Relaxed structures from a DFT study of Al(EtCp)I2 adsorbed on Al/Ir-terminated IrAl(110)

They can include metastable forms and reference structures, such as a clean host or a free molecule. Learned potentials proposed many of the starting structures, and made any amorphous part.

A slab (Al57C7H9I2Ir56), relaxed in rev-vdW-DF2 with the first 56 atoms held:
131
Lattice="14.7277 0 0 -4.9092 12.1497 0 0 0 25" pbc="T T F"
Al 3.682 0 6
Al 11.046 0 6
Ir 1.227 0.868 6
Ir 8.591 0.868 6
Al 6.137 1.736 6
Al 13.5 1.736 6
Ir 3.682 2.603 6
Ir 11.046 2.603 6
Al 1.227 3.471 6
Al 8.591 3.471 6
Ir -1.227 4.339 6
Ir 6.137 4.339 6
Al 3.682 5.207 6
Al 11.046 5.207 6
Ir 1.227 6.075 6
Ir 8.591 6.075 6
Al -1.227 6.943 6
Al 6.137 6.943 6
Ir 3.682 7.811 6
Ir 11.046 7.811 6
Al 1.227 8.678 6
Al 8.591 8.678 6
Ir -1.227 9.546 6
Ir 6.137 9.546 6
Al -3.682 10.414 6
Al 3.682 10.414 6
Ir 1.227 11.282 6
Ir 8.591 11.282 6
Al 0 0 8.126
Al 7.364 0 8.126
Ir 4.909 0.868 8.126
Ir 12.273 0.868 8.126
Al 2.455 1.736 8.126
Al 9.819 1.736 8.126
Ir 0 2.603 8.126
Ir 7.364 2.603 8.126
Al 4.909 3.471 8.126
Al 12.273 3.471 8.126
Ir 2.455 4.339 8.126
Ir 9.819 4.339 8.126
Al 0 5.207 8.126
Al 7.364 5.207 8.126
Ir -2.455 6.075 8.126
Ir 4.909 6.075 8.126
Al 2.455 6.943 8.126
Al 9.819 6.943 8.126
Ir 0 7.811 8.126
Ir 7.364 7.811 8.126
Al -2.455 8.678 8.126
Al 4.909 8.678 8.126
Ir 2.455 9.546 8.126
Ir 9.819 9.546 8.126
Al 0 10.414 8.126
Al 7.364 10.414 8.126
Ir -2.455 11.282 8.126
Ir 4.909 11.282 8.126
Ir 1.212 0.891 10.216
Ir 8.588 0.87 10.194
Ir 3.682 2.608 10.193
Ir 11.022 2.614 10.204
Ir -1.22 4.338 10.191
Ir 6.136 4.341 10.195
Ir 8.607 6.047 10.217
Ir 1.206 6.117 10.23
Ir 3.677 7.809 10.196
Ir 11.064 7.791 10.193
Ir -1.204 9.522 10.233
Ir 6.138 9.54 10.193
Ir 1.237 11.282 10.187
Ir 8.589 11.282 10.19
Al 3.683 0.009 10.262
Al 6.135 1.738 10.256
Al 13.495 1.728 10.274
Al 1.235 3.478 10.278
Al 8.579 3.466 10.297
Al 3.691 5.212 10.259
Al 11.022 5.191 10.253
Al 6.137 6.943 10.27
Al -1.202 6.972 10.291
Al 1.227 8.68 10.318
Al 8.598 8.675 10.258
Al -3.687 10.408 10.267
Al 3.692 10.416 10.255
Al 6.125 12.135 10.26
Ir 12.229 0.84 12.255
Ir 4.929 0.882 12.271
Ir 0.035 2.552 12.338
Ir 7.331 2.581 12.279
Al 12.277 3.428 12.339
Ir 2.482 4.373 12.262
Ir 12.268 6.045 12.264
Ir 4.915 6.073 12.282
Ir 7.381 7.807 12.267
Ir 9.797 9.544 12.276
Ir 2.509 9.572 12.274
Ir -2.449 11.277 12.267
Ir 4.903 11.262 12.281
Ir 9.818 4.34 12.374
Al 0.022 5.212 12.376
Al 0.041 10.461 12.386
Al 7.375 0.006 12.544
Al 2.498 1.737 12.478
Al 9.781 1.695 12.488
Al 4.906 3.475 12.533
Al 7.341 5.205 12.475
Al 2.496 6.969 12.464
Al 9.829 6.974 12.48
Ir -0.021 7.841 12.533
Al -2.527 8.642 12.481
Al 4.944 8.67 12.53
Al 7.346 10.396 12.531
Al 9.804 12.114 12.478
H -2.031 10.904 14.373
Al -2.187 5.529 14.561
C -0.076 8.715 14.731
H 0.794 9.38 14.739
C 0.072 7.306 14.91
I -0.511 3.215 14.975
H 1.041 6.823 15.033
I 10.115 4.471 15.214
C -1.351 9.127 15.357
C -1.837 10.531 15.432
C -1.117 6.811 15.686
H -3.949 10.184 15.803
H -1.019 11.192 15.773
C -1.925 8.022 15.921
C -3.109 10.75 16.237
H -3.386 11.814 16.235
H -2.87 8.021 16.467
H -0.826 6.247 16.588
H -2.983 10.433 17.284

A slab (Al57C7H9I2Ir56), relaxed in rev-vdW-DF2 with the first 56 atoms held:
131
Lattice="14.7277 0 0 -4.9092 12.1497 0 0 0 25" pbc="T T F"
Al 3.682 0 6
Al 11.046 0 6
Ir 1.227 0.868 6
Ir 8.591 0.868 6
Al 6.137 1.736 6
Al 13.5 1.736 6
Ir 3.682 2.603 6
Ir 11.046 2.603 6
Al 1.227 3.471 6
Al 8.591 3.471 6
Ir -1.227 4.339 6
Ir 6.137 4.339 6
Al 3.682 5.207 6
Al 11.046 5.207 6
Ir 1.227 6.075 6
Ir 8.591 6.075 6
Al -1.227 6.943 6
Al 6.137 6.943 6
Ir 3.682 7.811 6
Ir 11.046 7.811 6
Al 1.227 8.678 6
Al 8.591 8.678 6
Ir -1.227 9.546 6
Ir 6.137 9.546 6
Al -3.682 10.414 6
Al 3.682 10.414 6
Ir 1.227 11.282 6
Ir 8.591 11.282 6
Al 0 0 8.126
Al 7.364 0 8.126
Ir 4.909 0.868 8.126
Ir 12.273 0.868 8.126
Al 2.455 1.736 8.126
Al 9.819 1.736 8.126
Ir 0 2.603 8.126
Ir 7.364 2.603 8.126
Al 4.909 3.471 8.126
Al 12.273 3.471 8.126
Ir 2.455 4.339 8.126
Ir 9.819 4.339 8.126
Al 0 5.207 8.126
Al 7.364 5.207 8.126
Ir -2.455 6.075 8.126
Ir 4.909 6.075 8.126
Al 2.455 6.943 8.126
Al 9.819 6.943 8.126
Ir 0 7.811 8.126
Ir 7.364 7.811 8.126
Al -2.455 8.678 8.126
Al 4.909 8.678 8.126
Ir 2.455 9.546 8.126
Ir 9.819 9.546 8.126
Al 0 10.414 8.126
Al 7.364 10.414 8.126
Ir -2.455 11.282 8.126
Ir 4.909 11.282 8.126
Ir 1.233 0.869 10.192
Ir 8.592 0.867 10.196
Ir 3.663 2.64 10.225
Ir 11.062 2.575 10.217
Ir -1.207 4.323 10.195
Ir 6.134 4.335 10.196
Ir 1.255 6.044 10.233
Ir 8.594 6.068 10.193
Ir 3.69 7.809 10.189
Ir 11.045 7.811 10.191
Ir 6.133 9.548 10.194
Ir -1.249 9.577 10.213
Ir 1.228 11.283 10.194
Ir 8.568 11.292 10.203
Al 3.688 0.007 10.275
Al 6.147 1.739 10.26
Al 13.478 1.724 10.255
Al 1.252 3.499 10.292
Al 8.593 3.47 10.269
Al 3.685 5.205 10.309
Al 11.054 5.203 10.26
Al -1.228 6.939 10.262
Al 6.148 6.944 10.254
Al 1.225 8.684 10.26
Al 8.583 8.664 10.259
Al -3.688 10.408 10.275
Al 3.677 10.413 10.26
Al 6.125 12.143 10.293
Ir 4.941 0.89 12.259
Ir -0.009 2.585 12.269
Ir 7.374 2.599 12.283
Ir 9.833 4.334 12.268
Ir 4.96 6.097 12.267
Ir 12.261 6.078 12.273
Ir 0.009 7.799 12.254
Ir 7.361 7.791 12.279
Ir 2.463 9.549 12.277
Ir 9.777 9.521 12.256
Ir -2.417 11.239 12.34
Ir 4.881 11.258 12.276
Al 9.822 12.111 12.335
Ir 12.267 0.871 12.371
Al 2.478 1.737 12.378
Al 2.477 6.982 12.397
Al 9.797 1.735 12.479
Al 4.959 3.486 12.467
Al 12.285 3.507 12.472
Ir 2.471 4.337 12.517
Al -0.05 5.191 12.531
Al 7.396 5.198 12.531
Al 9.805 6.925 12.526
Al -2.459 8.65 12.478
Al 4.917 8.679 12.53
Al 0.038 10.4 12.491
Al 7.333 10.372 12.481
Al 2.453 12.146 12.528
Al 0.263 2.052 14.566
C 2.388 5.258 14.643
H 3.276 5.896 14.702
C 2.473 3.86 14.91
I -2.9 11.965 14.985
H 3.417 3.348 15.093
C 1.08 5.72 15.14
H 0.74 6.754 15.083
I 12.592 0.891 15.199
H -1.686 6.569 15.454
C 1.225 3.445 15.651
C 0.418 4.693 15.75
H -1.62 4.085 15.812
C -0.937 4.748 16.381
C -1.551 6.142 16.462
H 1.471 2.991 16.628
H 12.189 6.103 16.941
H -0.915 6.827 17.043
H -0.876 4.29 17.386

A slab (Al57C7H9I2Ir56), relaxed in rev-vdW-DF2 with the first 56 atoms held:
131
Lattice="14.7277 0 0 -4.9092 12.1497 0 0 0 25" pbc="T T F"
Al 3.682 0 6
Al 11.046 0 6
Ir 1.227 0.868 6
Ir 8.591 0.868 6
Al 6.137 1.736 6
Al 13.5 1.736 6
Ir 3.682 2.603 6
Ir 11.046 2.603 6
Al 1.227 3.471 6
Al 8.591 3.471 6
Ir -1.227 4.339 6
Ir 6.137 4.339 6
Al 3.682 5.207 6
Al 11.046 5.207 6
Ir 1.227 6.075 6
Ir 8.591 6.075 6
Al -1.227 6.943 6
Al 6.137 6.943 6
Ir 3.682 7.811 6
Ir 11.046 7.811 6
Al 1.227 8.678 6
Al 8.591 8.678 6
Ir -1.227 9.546 6
Ir 6.137 9.546 6
Al -3.682 10.414 6
Al 3.682 10.414 6
Ir 1.227 11.282 6
Ir 8.591 11.282 6
Al 0 0 8.126
Al 7.364 0 8.126
Ir 4.909 0.868 8.126
Ir 12.273 0.868 8.126
Al 2.455 1.736 8.126
Al 9.819 1.736 8.126
Ir 0 2.603 8.126
Ir 7.364 2.603 8.126
Al 4.909 3.471 8.126
Al 12.273 3.471 8.126
Ir 2.455 4.339 8.126
Ir 9.819 4.339 8.126
Al 0 5.207 8.126
Al 7.364 5.207 8.126
Ir -2.455 6.075 8.126
Ir 4.909 6.075 8.126
Al 2.455 6.943 8.126
Al 9.819 6.943 8.126
Ir 0 7.811 8.126
Ir 7.364 7.811 8.126
Al -2.455 8.678 8.126
Al 4.909 8.678 8.126
Ir 2.455 9.546 8.126
Ir 9.819 9.546 8.126
Al 0 10.414 8.126
Al 7.364 10.414 8.126
Ir -2.455 11.282 8.126
Ir 4.909 11.282 8.126
Ir 1.21 0.898 10.212
Ir 8.592 0.865 10.198
Ir 3.688 2.603 10.189
Ir 11.035 2.587 10.231
Ir -1.197 4.322 10.202
Ir 6.133 4.336 10.191
Ir 1.219 6.096 10.214
Ir 8.596 6.059 10.21
Ir 3.677 7.812 10.196
Ir 11.061 7.795 10.191
Ir -1.201 9.517 10.22
Ir 6.129 9.557 10.197
Ir 1.233 11.276 10.198
Ir 8.552 11.324 10.23
Al 11.039 0 10.322
Al 6.133 1.726 10.262
Al 13.499 1.735 10.286
Al 1.254 3.476 10.274
Al 8.573 3.466 10.277
Al 3.688 5.212 10.251
Al 11.018 5.199 10.252
Al 6.131 6.95 10.268
Al -1.213 6.953 10.261
Al 1.229 8.679 10.316
Al 8.591 8.682 10.251
Al -3.678 10.405 10.261
Al 3.684 10.415 10.259
Al -1.22 12.144 10.257
Ir 4.917 0.857 12.278
Ir 7.328 2.588 12.272
Al 12.262 3.489 12.3
Ir 2.496 4.375 12.266
Ir 12.236 6.049 12.269
Ir 4.896 6.067 12.274
Ir 7.375 7.81 12.263
Ir 2.495 9.567 12.286
Ir 9.784 9.553 12.264
Ir -2.429 11.285 12.259
Ir 4.879 11.258 12.306
Al 2.516 1.748 12.425
Ir 0.019 2.591 12.398
Ir 9.794 4.316 12.353
Al 0.028 5.193 12.388
Al 7.316 5.22 12.44
Ir -0.074 7.801 12.395
Al -4.852 12.088 12.38
Ir 12.327 0.981 12.479
Al 9.769 1.694 12.451
Al 4.909 3.462 12.527
Al 2.472 6.973 12.487
Al 9.82 6.984 12.456
Al -2.517 8.697 12.482
Al 4.926 8.652 12.53
Al 0.024 10.421 12.513
Al 7.328 10.405 12.475
Al 7.344 0 12.551
C -0.106 1.584 14.376
C 13.291 0.881 14.45
C -0.344 3.012 14.511
Al 12.257 5.103 14.49
C 12.274 1.909 14.584
H 0.791 1.102 14.776
H 0.444 3.637 14.942
C 12.964 3.227 15.026
H 8.305 12.065 14.957
H 11.318 1.664 15.052
I 9.61 4.747 15.115
I -0.314 6.974 15.155
C 13.125 3.143 16.588
H 13.628 2.179 16.798
H -0.882 3.927 16.884
H 11.098 2.541 17.177
C 11.887 3.248 17.472
H 11.451 4.258 17.463
H 12.162 3.023 18.513

A slab (Al57C7H9I2Ir56), relaxed in rev-vdW-DF2 with the first 56 atoms held:
131
Lattice="14.7277 0 0 -4.9092 12.1497 0 0 0 25" pbc="T T F"
Al 3.682 0 6
Al 11.046 0 6
Ir 1.227 0.868 6
Ir 8.591 0.868 6
Al 6.137 1.736 6
Al 13.5 1.736 6
Ir 3.682 2.603 6
Ir 11.046 2.603 6
Al 1.227 3.471 6
Al 8.591 3.471 6
Ir -1.227 4.339 6
Ir 6.137 4.339 6
Al 3.682 5.207 6
Al 11.046 5.207 6
Ir 1.227 6.075 6
Ir 8.591 6.075 6
Al -1.227 6.943 6
Al 6.137 6.943 6
Ir 3.682 7.811 6
Ir 11.046 7.811 6
Al 1.227 8.678 6
Al 8.591 8.678 6
Ir -1.227 9.546 6
Ir 6.137 9.546 6
Al -3.682 10.414 6
Al 3.682 10.414 6
Ir 1.227 11.282 6
Ir 8.591 11.282 6
Al 0 0 8.126
Al 7.364 0 8.126
Ir 4.909 0.868 8.126
Ir 12.273 0.868 8.126
Al 2.455 1.736 8.126
Al 9.819 1.736 8.126
Ir 0 2.603 8.126
Ir 7.364 2.603 8.126
Al 4.909 3.471 8.126
Al 12.273 3.471 8.126
Ir 2.455 4.339 8.126
Ir 9.819 4.339 8.126
Al 0 5.207 8.126
Al 7.364 5.207 8.126
Ir -2.455 6.075 8.126
Ir 4.909 6.075 8.126
Al 2.455 6.943 8.126
Al 9.819 6.943 8.126
Ir 0 7.811 8.126
Ir 7.364 7.811 8.126
Al -2.455 8.678 8.126
Al 4.909 8.678 8.126
Ir 2.455 9.546 8.126
Ir 9.819 9.546 8.126
Al 0 10.414 8.126
Al 7.364 10.414 8.126
Ir -2.455 11.282 8.126
Ir 4.909 11.282 8.126
Ir 1.213 0.891 10.219
Ir 8.588 0.869 10.194
Ir 3.679 2.608 10.198
Ir 11.024 2.618 10.208
Ir -1.224 4.34 10.201
Ir 6.136 4.337 10.195
Ir 8.608 6.045 10.216
Ir 1.23 6.084 10.201
Ir 3.683 7.807 10.195
Ir 11.064 7.792 10.199
Ir -1.222 9.542 10.207
Ir 6.138 9.542 10.193
Ir 1.232 11.284 10.191
Ir 8.59 11.284 10.192
Al 3.681 0.005 10.27
Al 6.13 1.734 10.259
Al 13.494 1.73 10.274
Al 1.232 3.475 10.283
Al 8.58 3.463 10.292
Al 3.692 5.211 10.264
Al 11.032 5.199 10.272
Al 6.139 6.941 10.268
Al -1.203 6.963 10.252
Al 1.234 8.683 10.281
Al 8.595 8.675 10.26
Al -3.685 10.411 10.268
Al 3.687 10.413 10.262
Al 6.125 12.136 10.262
Ir 12.233 0.841 12.255
Ir 4.92 0.874 12.277
Ir 0.03 2.545 12.34
Ir 7.332 2.577 12.275
Ir 2.48 4.364 12.271
Ir -2.427 6.071 12.295
Ir 4.914 6.077 12.28
Ir 0.003 7.817 12.304
Ir 7.376 7.802 12.267
Ir 9.807 9.54 12.272
Ir 2.481 9.557 12.274
Ir -2.44 11.259 12.277
Ir 4.9 11.259 12.282
Al 12.278 3.444 12.364
Ir 9.818 4.332 12.372
Al 0.024 5.213 12.406
Al 2.49 1.724 12.493
Al 9.785 1.69 12.48
Al 4.907 3.473 12.527
Al 7.338 5.205 12.47
Al 2.484 6.967 12.502
Al 9.834 6.971 12.467
Al -2.491 8.649 12.516
Al 4.928 8.671 12.527
Al 0.032 10.436 12.452
Al 7.349 10.392 12.521
Al 2.458 12.14 12.537
Al 9.814 12.11 12.474
Al 12.408 5.657 14.632
H -2.186 10.677 14.657
I -0.635 3.171 14.961
I 10.003 4.423 15.171
H 0.344 9.117 15.236
C -0.474 8.464 15.544
H 10.279 9.955 15.472
C -2.315 10.308 15.711
H 0.569 6.531 15.816
C -1.831 8.894 15.81
C -0.345 7.122 15.859
H -4.036 11.589 16.037
C -3.764 10.526 16.123
C -1.647 6.625 16.284
C -2.538 7.794 16.262
H -1.639 10.957 16.298
H 11.151 7.784 16.588
H -1.729 5.87 17.076
H -3.94 10.213 17.163

A slab (Al57C7H9I2Ir56), relaxed in rev-vdW-DF2 with the first 56 atoms held:
131
Lattice="14.7277 0 0 -4.9092 12.1497 0 0 0 25" pbc="T T F"
Al 3.682 0 6
Al 11.046 0 6
Ir 1.227 0.868 6
Ir 8.591 0.868 6
Al 6.137 1.736 6
Al 13.5 1.736 6
Ir 3.682 2.603 6
Ir 11.046 2.603 6
Al 1.227 3.471 6
Al 8.591 3.471 6
Ir -1.227 4.339 6
Ir 6.137 4.339 6
Al 3.682 5.207 6
Al 11.046 5.207 6
Ir 1.227 6.075 6
Ir 8.591 6.075 6
Al -1.227 6.943 6
Al 6.137 6.943 6
Ir 3.682 7.811 6
Ir 11.046 7.811 6
Al 1.227 8.678 6
Al 8.591 8.678 6
Ir -1.227 9.546 6
Ir 6.137 9.546 6
Al -3.682 10.414 6
Al 3.682 10.414 6
Ir 1.227 11.282 6
Ir 8.591 11.282 6
Al 0 0 8.126
Al 7.364 0 8.126
Ir 4.909 0.868 8.126
Ir 12.273 0.868 8.126
Al 2.455 1.736 8.126
Al 9.819 1.736 8.126
Ir 0 2.603 8.126
Ir 7.364 2.603 8.126
Al 4.909 3.471 8.126
Al 12.273 3.471 8.126
Ir 2.455 4.339 8.126
Ir 9.819 4.339 8.126
Al 0 5.207 8.126
Al 7.364 5.207 8.126
Ir -2.455 6.075 8.126
Ir 4.909 6.075 8.126
Al 2.455 6.943 8.126
Al 9.819 6.943 8.126
Ir 0 7.811 8.126
Ir 7.364 7.811 8.126
Al -2.455 8.678 8.126
Al 4.909 8.678 8.126
Ir 2.455 9.546 8.126
Ir 9.819 9.546 8.126
Al 0 10.414 8.126
Al 7.364 10.414 8.126
Ir -2.455 11.282 8.126
Ir 4.909 11.282 8.126
Ir 1.208 0.886 10.232
Ir 8.593 0.875 10.192
Ir 3.678 2.612 10.24
Ir 11.047 2.599 10.195
Ir -1.213 4.309 10.212
Ir 6.137 4.343 10.195
Ir 1.259 6.042 10.216
Ir 8.588 6.073 10.193
Ir 3.688 7.806 10.194
Ir 11.039 7.816 10.194
Ir 6.135 9.55 10.192
Ir -1.245 9.563 10.193
Ir 1.218 11.303 10.208
Ir 8.588 11.284 10.198
Al 3.686 0.002 10.289
Al 11.043 -0.001 10.259
Al 6.147 1.744 10.264
Al 13.49 1.731 10.288
Al 1.228 3.466 10.293
Al 8.601 3.48 10.261
Al 3.69 5.211 10.301
Al 11.044 5.211 10.259
Al 6.139 6.947 10.26
Al -1.232 6.953 10.258
Al 1.225 8.68 10.253
Al 8.585 8.675 10.268
Al -3.699 10.404 10.25
Al 3.683 10.413 10.265
Ir 12.248 0.846 12.281
Ir 4.953 0.902 12.342
Ir 7.396 2.626 12.26
Ir 9.819 4.354 12.276
Ir 4.942 6.106 12.291
Ir 12.249 6.085 12.264
Ir 0.011 7.812 12.257
Ir 7.351 7.808 12.271
Ir 9.813 9.535 12.268
Ir 2.449 9.552 12.263
Ir -2.451 11.265 12.321
Ir 4.921 11.287 12.271
Al 2.467 1.711 12.45
Ir -0.001 2.636 12.415
Al 4.941 3.521 12.414
Al 12.228 3.471 12.447
Ir 2.408 4.301 12.425
Al -0.057 5.268 12.376
Al 2.483 6.97 12.446
Al 2.501 12.133 12.449
Al 9.811 12.127 12.446
Al 9.82 1.744 12.515
Al 7.391 5.226 12.534
Al 9.802 6.944 12.523
Al -2.445 8.675 12.53
Al 4.912 8.706 12.527
Al -0.009 10.381 12.456
Al 7.353 10.391 12.519
C 0.221 3.616 14.415
C 0.529 2.205 14.511
C 2.585 3.414 14.464
C 1.515 4.399 14.463
Al 2.718 0.044 14.558
C 2.011 2.03 14.764
H 3.535 3.667 14.944
H -0.684 4.043 14.86
H -0.173 1.517 14.99
H 0.863 6.396 15.008
I 5.298 0.78 15.102
H 2.594 6.088 15.222
C 1.593 5.636 15.339
H 2.164 1.89 15.858
I -3.07 11.002 16.627
C 1.35 5.293 16.815
H 0.347 4.869 16.971
H 2.088 4.563 17.18
H 1.43 6.197 17.434
